Relaxed structures: I4/mmm BaO2(001) on Pnma SrSnO3(010)

5 cells of BaO2(001) on 2 of SrSnO3(010), with [2-10] along [101]; the film is strained by −4.6% and −4.6% in the plane and +2.3% along its normal. The learned potential PET-MAD placed the film on the substrate, for up to three pairs of terminations. DFT then relaxed up to 6 Å on each side of the interface, with the rest of the substrate held and the rest of the film rigid, and the same atoms of each slab alone.

The interface (30 Ba, 120 O, 20 Sn and 20 Sr atoms), relaxed in r2SCAN+rVV10:
190
Lattice="5.7181 5.7189 0 -5.7181 5.7189 0 0 0 53.76" pbc="T T F"
O 2.564 2.946 7.001
O -5.422 5.806 7
O 0.296 5.806 7
O 2.564 8.664 7.001
Sr 0.093 2.667 7.175
Sr -2.945 5.524 7.176
Sr 2.773 5.524 7.176
Sr 0.093 8.386 7.175
O -1.177 4.031 8.796
O -1.682 6.889 8.8
O 4.036 6.889 8.8
O -1.177 9.75 8.796
Sn -0.009 5.705 9.012
Sn -2.849 8.565 9.014
Sn 2.87 8.565 9.014
Sn -0.009 11.425 9.012
O 1.186 1.665 9.293
O -4.045 4.523 9.291
O 1.673 4.523 9.291
O 1.186 7.384 9.293
O -2.487 2.777 11.043
O -0.372 5.635 11.042
O 5.347 5.635 11.042
O -2.487 8.496 11.043
Sr 0.024 3.024 11.07
Sr -2.881 5.88 11.07
Sr 2.837 5.88 11.07
Sr 0.024 8.742 11.07
O 1.242 1.615 12.782
O -4.101 4.475 12.782
O 1.617 4.475 12.782
O 1.242 7.334 12.782
Sn 0 0 13.064
Sn -2.859 2.859 13.064
Sn 2.859 2.86 13.064
Sn 0 5.719 13.064
O -1.242 4.103 13.346
O -1.617 6.963 13.346
O 4.101 6.963 13.346
O -1.242 9.822 13.346
Sr -0.029 2.712 15.084
O 2.479 2.93 15.084
Sr -2.83 5.571 15.084
Sr 2.888 5.571 15.084
O -5.338 5.79 15.084
O 0.38 5.79 15.084
Sr -0.029 8.431 15.084
O 2.479 8.649 15.084
O -1.242 4.103 16.823
O -1.617 6.963 16.823
O 4.101 6.963 16.823
O -1.242 9.822 16.823
Sn 0 0 17.105
Sn -2.859 2.859 17.105
Sn 2.859 2.86 17.105
Sn 0 5.719 17.105
O 1.242 1.615 17.387
O -4.101 4.475 17.387
O 1.617 4.475 17.387
O 1.242 7.334 17.387
O -2.479 2.789 19.125
Sr 0.029 3.007 19.125
O -0.38 5.648 19.125
O 5.338 5.648 19.125
Sr -2.888 5.867 19.125
Sr 2.83 5.867 19.125
O -2.479 8.508 19.125
Sr 0.029 8.726 19.125
O 1.238 1.623 20.851
O -4.094 4.464 20.852
O 1.606 4.488 20.862
O 1.24 7.335 20.88
Sn 2.859 2.87 21.125
Sn -5.711 5.721 21.136
Sn -0.015 5.728 21.141
Sn 2.863 8.572 21.149
O -1.251 4.105 21.44
O -1.634 6.963 21.411
O 4.106 6.957 21.439
O -1.233 9.822 21.414
O 2.489 2.974 23.115
O -5.26 5.715 23.131
Sr -0.026 2.76 23.212
Sr -2.773 5.538 23.196
Sr 2.833 5.623 23.199
O 0.29 5.812 23.175
Sr -0.031 8.459 23.186
O 2.488 8.608 23.19
O 4.228 6.992 24.802
O -1.59 7.081 24.858
O -1.298 9.913 24.916
O -1.299 4.115 24.984
Sn 2.829 2.902 25.083
Sn -5.622 5.693 25.098
Sn -0.057 5.757 25.198
Sn 2.858 8.485 25.205
O 1.511 4.436 25.308
O 1.198 1.694 25.356
O -4.021 4.496 25.504
O 1.256 7.284 25.503
O -0.943 5.898 27.292
O 3.625 7.759 27.307
Ba 0.247 3.291 27.549
O 2.627 4.401 27.776
O -4.409 6.764 27.889
O 0.128 9.078 27.891
Ba -3.268 4.542 28.238
Ba 1.402 6.782 28.371
O -0.768 5.434 28.704
O -2.001 2.362 28.765
Ba 4.742 5.607 28.759
Ba -2.067 7.869 28.755
O 2.382 4.374 29.244
O -4.361 6.651 29.364
O 0.28 9.038 29.372
O 0.181 3.312 31.301
O -3.186 4.467 31.297
O 4.743 5.618 31.316
O 1.364 6.751 31.294
O -2.042 7.867 31.316
Ba 2.463 4.442 32.009
Ba -4.371 6.755 32.016
Ba 0.237 9.044 32.039
Ba -2.075 2.194 32.083
Ba -0.916 5.581 32.084
O 0.213 3.316 32.791
O -3.218 4.459 32.791
O 4.787 5.603 32.791
O 1.356 6.747 32.791
O -2.075 7.891 32.791
O -2.075 2.172 34.783
O 2.499 4.459 34.783
O -0.931 5.603 34.783
O -4.362 6.747 34.783
O 0.212 9.034 34.783
Ba 0.212 3.317 35.53
Ba -3.219 4.461 35.53
Ba 4.786 5.604 35.53
Ba 1.355 6.748 35.53
Ba -2.075 7.892 35.53
O -2.075 2.172 36.276
O 2.5 4.459 36.276
O -0.931 5.603 36.276
O -4.362 6.747 36.276
O 0.213 9.034 36.276
O 0.212 3.316 38.269
O -3.219 4.459 38.269
O 4.787 5.603 38.269
O 1.356 6.747 38.269
O -2.075 7.891 38.269
Ba -2.075 2.173 39.015
Ba 2.499 4.461 39.015
Ba -0.932 5.604 39.015
Ba -4.363 6.748 39.015
Ba 0.212 9.036 39.015
O 0.213 3.316 39.762
O -3.218 4.459 39.762
O 4.787 5.603 39.762
O 1.356 6.747 39.762
O -2.075 7.891 39.762
O -2.075 2.172 41.754
O 2.499 4.459 41.754
O -0.931 5.603 41.754
O -4.362 6.747 41.754
O 0.212 9.034 41.754
Ba 0.211 3.314 42.488
Ba -3.22 4.457 42.488
Ba 4.786 5.601 42.488
Ba 1.355 6.745 42.488
Ba -2.076 7.889 42.488
O -2.076 2.173 43.237
O 2.499 4.461 43.237
O -0.932 5.605 43.237
O -4.363 6.748 43.237
O 0.211 9.036 43.237
O 0.209 3.307 45.218
O -3.222 4.451 45.218
O 4.783 5.594 45.218
O 1.352 6.738 45.218
O -2.079 7.882 45.218
Ba -2.077 2.162 45.955
Ba 2.497 4.449 45.955
Ba -0.934 5.593 45.955
Ba -4.365 6.737 45.955
Ba 0.21 9.024 45.955
O 0.211 3.306 46.712
O -3.22 4.45 46.712
O 4.785 5.594 46.712
O 1.354 6.737 46.712
O -2.076 7.881 46.712

The strained slab of I4/mmm BaO2(001) alone (30 Ba and 60 O atoms), relaxed in r2SCAN+rVV10:
90
Lattice="5.7181 5.7189 0 -5.7181 5.7189 0 0 0 32" pbc="T T F"
O -2.076 2.179 6.549
O 2.498 4.466 6.549
O -0.933 5.61 6.549
O -4.364 6.755 6.55
O 0.211 9.042 6.549
Ba 0.211 3.323 7.319
Ba -3.22 4.467 7.318
Ba 4.785 5.61 7.32
Ba 1.354 6.754 7.315
Ba -2.076 7.898 7.318
O -2.077 2.179 8.043
O 2.498 4.467 8.043
O -0.933 5.611 8.042
O -4.363 6.754 8.043
O 0.211 9.041 8.042
O 0.212 3.327 10.035
O -3.219 4.471 10.035
O 4.787 5.615 10.035
O 1.356 6.758 10.035
O -2.075 7.903 10.035
Ba -2.076 2.183 10.775
Ba 2.499 4.471 10.775
Ba -0.932 5.615 10.775
Ba -4.362 6.758 10.776
Ba 0.212 9.046 10.775
O 0.212 3.327 11.519
O -3.219 4.471 11.519
O 4.787 5.615 11.519
O 1.356 6.759 11.519
O -2.075 7.902 11.519
O -2.075 2.184 13.511
O 2.499 4.471 13.511
O -0.932 5.615 13.511
O -4.363 6.759 13.511
O 0.212 9.046 13.511
Ba 0.211 3.329 14.258
Ba -3.219 4.473 14.258
Ba 4.786 5.616 14.258
Ba 1.355 6.76 14.258
Ba -2.076 7.904 14.258
O -2.075 2.184 15.004
O 2.499 4.471 15.004
O -0.931 5.615 15.004
O -4.362 6.759 15.004
O 0.212 9.046 15.004
O 0.212 3.327 16.997
O -3.219 4.471 16.997
O 4.786 5.615 16.997
O 1.355 6.759 16.997
O -2.075 7.902 16.997
Ba -2.076 2.185 17.744
Ba 2.499 4.473 17.744
Ba -0.932 5.616 17.744
Ba -4.363 6.76 17.744
Ba 0.211 9.048 17.744
O 0.212 3.327 18.49
O -3.219 4.471 18.49
O 4.787 5.615 18.49
O 1.356 6.759 18.49
O -2.075 7.902 18.49
O -2.075 2.184 20.482
O 2.499 4.471 20.482
O -0.932 5.615 20.482
O -4.363 6.759 20.482
O 0.212 9.046 20.482
Ba 0.211 3.325 21.216
Ba -3.22 4.469 21.216
Ba 4.785 5.613 21.216
Ba 1.354 6.757 21.216
Ba -2.077 7.901 21.216
O -2.076 2.185 21.965
O 2.498 4.473 21.965
O -0.933 5.616 21.965
O -4.364 6.76 21.965
O 0.211 9.048 21.965
O 0.208 3.319 23.947
O -3.223 4.463 23.947
O 4.783 5.606 23.947
O 1.352 6.75 23.947
O -2.079 7.894 23.947
Ba -2.078 2.174 24.683
Ba 2.497 4.461 24.683
Ba -0.934 5.605 24.683
Ba -4.365 6.749 24.683
Ba 0.209 9.036 24.683
O 0.21 3.318 25.441
O -3.22 4.462 25.441
O 4.785 5.605 25.441
O 1.354 6.749 25.441
O -2.077 7.893 25.441

The interface (30 Ba, 120 O, 20 Sn and 20 Sr atoms), relaxed in r2SCAN+rVV10:
190
Lattice="5.7181 5.7189 0 -5.7181 5.7189 0 0 0 53.76" pbc="T T F"
O 1.213 1.623 7.018
O -4.073 4.479 7.032
O 1.645 4.479 7.032
O 1.213 7.342 7.018
Sn 2.814 2.834 7.271
Sn -5.67 5.696 7.274
Sn 0.049 5.696 7.274
Sn 2.814 8.553 7.271
O -1.304 4.16 7.473
O -1.552 7.02 7.473
O 4.166 7.02 7.473
O -1.304 9.879 7.473
Sr -0.033 2.729 9.195
Sr -2.823 5.586 9.195
Sr 2.895 5.586 9.195
Sr -0.033 8.448 9.195
O 2.499 2.912 9.267
O -5.355 5.779 9.269
O 0.363 5.779 9.269
O 2.499 8.631 9.267
O -1.234 4.094 10.986
O -1.626 6.952 10.99
O 4.093 6.952 10.99
O -1.234 9.813 10.986
Sn -2.855 2.859 11.281
Sn -0.003 5.719 11.281
Sn 5.715 5.719 11.281
Sn -2.855 8.578 11.281
O 1.242 1.615 11.557
O -4.101 4.475 11.557
O 1.617 4.475 11.557
O 1.242 7.334 11.557
O -2.479 2.789 13.295
Sr 0.029 3.007 13.295
O -0.38 5.648 13.295
O 5.338 5.648 13.295
Sr -2.888 5.867 13.295
Sr 2.83 5.867 13.295
O -2.479 8.508 13.295
Sr 0.029 8.726 13.295
O 1.242 1.615 15.033
O -4.101 4.475 15.033
O 1.617 4.475 15.033
O 1.242 7.334 15.033
Sn 0 0 15.315
Sn -2.859 2.859 15.315
Sn 2.859 2.86 15.315
Sn 0 5.719 15.315
O -1.242 4.103 15.597
O -1.617 6.963 15.597
O 4.101 6.963 15.597
O -1.242 9.822 15.597
Sr -0.029 2.712 17.335
O 2.479 2.93 17.335
Sr -2.83 5.571 17.335
Sr 2.888 5.571 17.335
O -5.338 5.79 17.335
O 0.38 5.79 17.335
Sr -0.029 8.431 17.335
O 2.479 8.649 17.335
O -1.242 4.103 19.073
O -1.617 6.963 19.073
O 4.101 6.963 19.073
O -1.242 9.822 19.073
Sn 0 0 19.355
Sn -2.859 2.859 19.355
Sn 2.859 2.86 19.355
Sn 0 5.719 19.355
O 1.242 1.615 19.638
O -4.101 4.475 19.638
O 1.617 4.475 19.638
O 1.242 7.334 19.638
O -2.537 2.818 21.383
Sr -0.009 2.994 21.353
O -0.372 5.607 21.382
O 5.356 5.67 21.366
Sr -2.871 5.859 21.35
Sr 2.828 5.892 21.354
O -2.442 8.468 21.363
Sr 0.055 8.758 21.354
O 1.231 1.672 23.112
O -4.053 4.547 23.146
O 1.657 4.477 23.103
O 1.165 7.355 23.139
Sn -0.009 0.036 23.394
Sn 0.004 5.663 23.419
Sn -2.807 8.567 23.371
Sn 2.815 8.568 23.44
O 4.011 6.923 23.539
O -1.15 9.779 23.574
O -1.228 4.03 23.687
O -1.648 6.865 23.68
Sr 0.237 2.809 25.248
Sr 2.916 5.58 25.236
Sr -3.031 5.49 25.262
Sr -0.107 8.267 25.261
O 0.224 0.244 25.393
O 2.727 2.977 25.385
O 0.399 5.648 25.449
O 2.384 8.651 25.455
O -1.494 4.045 27.678
O 3.159 6.227 27.707
O -0.467 7.55 27.737
O 1.886 2.845 27.898
O -4.907 5.185 27.896
Ba 0.726 5.221 28.234
Ba 2.004 8.591 28.226
Ba -0.356 1.663 28.702
Ba -1.533 9.733 28.707
Ba -2.661 6.359 28.797
O -1.476 4.031 29.178
O 2.986 6.3 29.184
O -0.28 7.491 29.213
O 1.808 2.949 29.39
O -4.856 5.056 29.388
O -0.373 1.709 31.333
O 0.768 5.17 31.323
O -2.641 6.331 31.34
O 1.938 8.598 31.323
O -1.514 9.74 31.335
Ba -1.504 4.018 32.039
Ba 1.906 2.898 32.084
Ba -4.931 5.146 32.082
Ba 3.042 6.312 32.058
Ba -0.336 7.457 32.059
O -0.365 1.735 32.815
O 0.779 5.166 32.815
O -2.652 6.31 32.815
O 1.923 8.597 32.815
O -1.508 9.741 32.815
O 1.922 2.878 34.807
O -1.509 4.022 34.807
O -4.939 5.166 34.807
O 3.066 6.31 34.807
O -0.365 7.453 34.807
Ba -0.365 1.736 35.554
Ba 0.778 5.167 35.554
Ba -2.653 6.311 35.554
Ba 1.922 8.599 35.554
Ba -1.509 9.742 35.554
O 1.923 2.878 36.3
O -1.508 4.022 36.3
O -4.939 5.166 36.3
O 3.066 6.31 36.3
O -0.365 7.454 36.3
O -0.365 1.735 38.293
O 0.779 5.166 38.293
O -2.652 6.31 38.293
O 1.922 8.597 38.293
O -1.509 9.741 38.293
Ba 1.922 2.88 39.039
Ba -1.509 4.024 39.039
Ba -4.94 5.167 39.039
Ba 3.066 6.311 39.039
Ba -0.365 7.455 39.039
O -0.365 1.735 39.786
O 0.779 5.166 39.786
O -2.652 6.31 39.786
O 1.923 8.597 39.786
O -1.508 9.741 39.786
O 1.922 2.878 41.778
O -1.509 4.022 41.778
O -4.939 5.166 41.778
O 3.066 6.31 41.778
O -0.365 7.453 41.778
Ba -0.366 1.733 42.512
Ba 0.777 5.164 42.512
Ba -2.653 6.308 42.512
Ba 1.921 8.595 42.512
Ba -1.51 9.739 42.512
O 1.921 2.88 43.261
O -1.509 4.024 43.261
O -4.94 5.167 43.261
O 3.065 6.311 43.261
O -0.366 7.455 43.261
O -0.368 1.726 45.242
O 0.775 5.157 45.242
O -2.656 6.301 45.242
O 1.919 8.589 45.242
O -1.512 9.732 45.242
Ba 1.92 2.868 45.979
Ba -1.511 4.012 45.979
Ba -4.942 5.156 45.979
Ba 3.063 6.3 45.979
Ba -0.367 7.444 45.979
O -0.366 1.725 46.736
O 0.777 5.156 46.736
O -2.654 6.3 46.736
O 1.921 8.588 46.736
O -1.51 9.732 46.736
